Relaxed crystal structures

PrNiRh (Imma), relaxed in r2SCAN:
{"group": "Imma", "cell": {"a": 5.133, "b": 5.472, "c": 7.416}, "sites": [["Pr", "4e", 0, 0.25, 0.6206], ["Ni", "4c", 0.25, 0.25, 0.25], ["Rh", "4a", 0, 0, 0]]}

NdNiP2 (I-4m2), relaxed in r2SCAN:
{"group": "I-4m2", "cell": {"a": 3.936, "c": 9.12}, "sites": [["Nd", "2a", 0, 0, 0], ["Ni", "2c", 0, 0.5, 0.25], ["P", "4e", 0, 0, 0.3721]]}

NdNiP2 (Pnma), relaxed in r2SCAN:
{"group": "Pnma", "cell": {"a": 19.621, "b": 3.775, "c": 3.851}, "sites": [["Nd", "4c", 0.1197, 0.25, 0.707], ["Ni", "4c", 0.2503, 0.25, 0.208], ["P", "4c", 0.3112, 0.25, 0.7069], ["P", "4c", 0.0023, 0.25, 0.1789]]}
